Relaxed structures: Cmme Pb2OClF(010) on Fm-3m PbS(100)

1 cell of Pb2OClF(010) on 2 of PbS(100), with [001] along [001]; the film is strained by +3.8% and +3.7% in the plane and −2.8% along its normal. The learned potential PET-MAD placed the film on the substrate, for up to three pairs of terminations. DFT then relaxed up to 6 Å on each side of the interface, with the rest of the substrate held and the rest of the film rigid, and the same atoms of each slab alone.

The interface (6 Cl, 6 F, 6 O, 28 Pb and 16 S atoms), relaxed in r2SCAN+rVV10:
62
Lattice="4.2033 4.2033 0 -4.2033 4.2033 0 0 0 56" pbc="T T F"
S 0.006 0.008 7.598
Pb -2.097 2.104 7.552
S 0.006 4.211 7.598
Pb -2.097 6.307 7.552
S -2.096 2.099 10.329
S -2.096 6.302 10.329
Pb -4.201 4.201 10.373
Pb 0.003 4.201 10.373
S 0 0 13.482
Pb -2.102 2.102 13.482
Pb 2.102 2.102 13.482
S 0 4.203 13.482
Pb 0 0 16.454
S -2.102 2.102 16.454
S 2.102 2.102 16.454
Pb 0 4.203 16.454
S 0 0 19.427
Pb -2.102 2.102 19.427
Pb 2.102 2.102 19.427
S 0 4.203 19.427
Pb 0 0 22.399
S -2.102 2.102 22.399
S 2.102 2.102 22.399
Pb 0 4.203 22.399
S -0.002 4.21 25.367
Pb -2.103 2.105 25.482
Pb 2.094 2.1 25.482
S 4.196 4.206 25.569
S -2.1 2.126 28.336
S 2.107 2.118 28.338
Pb -0.004 4.205 28.265
Pb -0.021 8.376 28.332
Cl 0.044 4.282 31.177
Pb 2.097 2.133 32.321
Pb -1.868 2.37 32.282
O 0.061 2.152 33.535
O -2.087 4.3 33.535
F 2.245 4.265 33.54
F 0.026 6.483 33.54
Pb -0.077 4.163 34.725
Pb 0.199 0.235 34.819
Cl 2.082 2.111 36.568
Cl -1.817 2.421 36.567
Pb 0.267 0.283 38.358
Pb 0.003 4.244 38.359
O 0.132 2.265 39.594
O -1.968 4.367 39.599
F 2.234 4.366 39.595
F 0.138 6.468 39.597
Pb 2.101 2.141 40.834
Pb -1.837 2.385 40.834
Cl 0.284 0.32 42.623
Cl -0.019 4.212 42.625
Pb 2.136 2.172 44.424
Pb -1.808 2.43 44.486
O 0.196 2.301 45.701
O -1.94 4.438 45.699
F 2.344 4.367 45.671
F 0.129 6.573 45.675
Pb 0.234 0.27 46.911
Pb -0.048 4.192 46.988
Cl -1.774 2.482 48.377

The strained slab of Cmme Pb2OClF(010) alone (6 Cl, 6 F, 6 O and 12 Pb atoms), relaxed in r2SCAN+rVV10:
30
Lattice="4.2033 4.2033 0 -4.2033 4.2033 0 0 0 30.72" pbc="T T F"
Cl -0.08 4.169 6.667
Pb -1.803 2.441 7.995
Pb 2.116 2.156 8.062
O 0.083 2.183 9.273
F 2.233 4.247 9.293
O -2.062 4.328 9.273
F 0.002 6.477 9.293
Pb 0.21 0.253 10.549
Pb -0.046 4.199 10.475
Cl 2.077 2.109 12.327
Cl -1.823 2.419 12.325
Pb 0.261 0.281 14.116
Pb -0.003 4.242 14.118
O 0.126 2.263 15.353
O -1.974 4.365 15.357
F 2.228 4.364 15.354
F 0.132 6.465 15.355
Pb 2.095 2.139 16.593
Pb -1.843 2.383 16.593
Cl 0.278 0.318 18.382
Cl -0.025 4.21 18.384
Pb 2.13 2.17 20.183
Pb -1.814 2.428 20.245
F 2.339 4.365 21.43
F 0.123 6.571 21.434
O 0.19 2.3 21.46
O -1.945 4.436 21.458
Pb 0.229 0.268 22.67
Pb -0.054 4.19 22.747
Cl -1.78 2.48 24.136
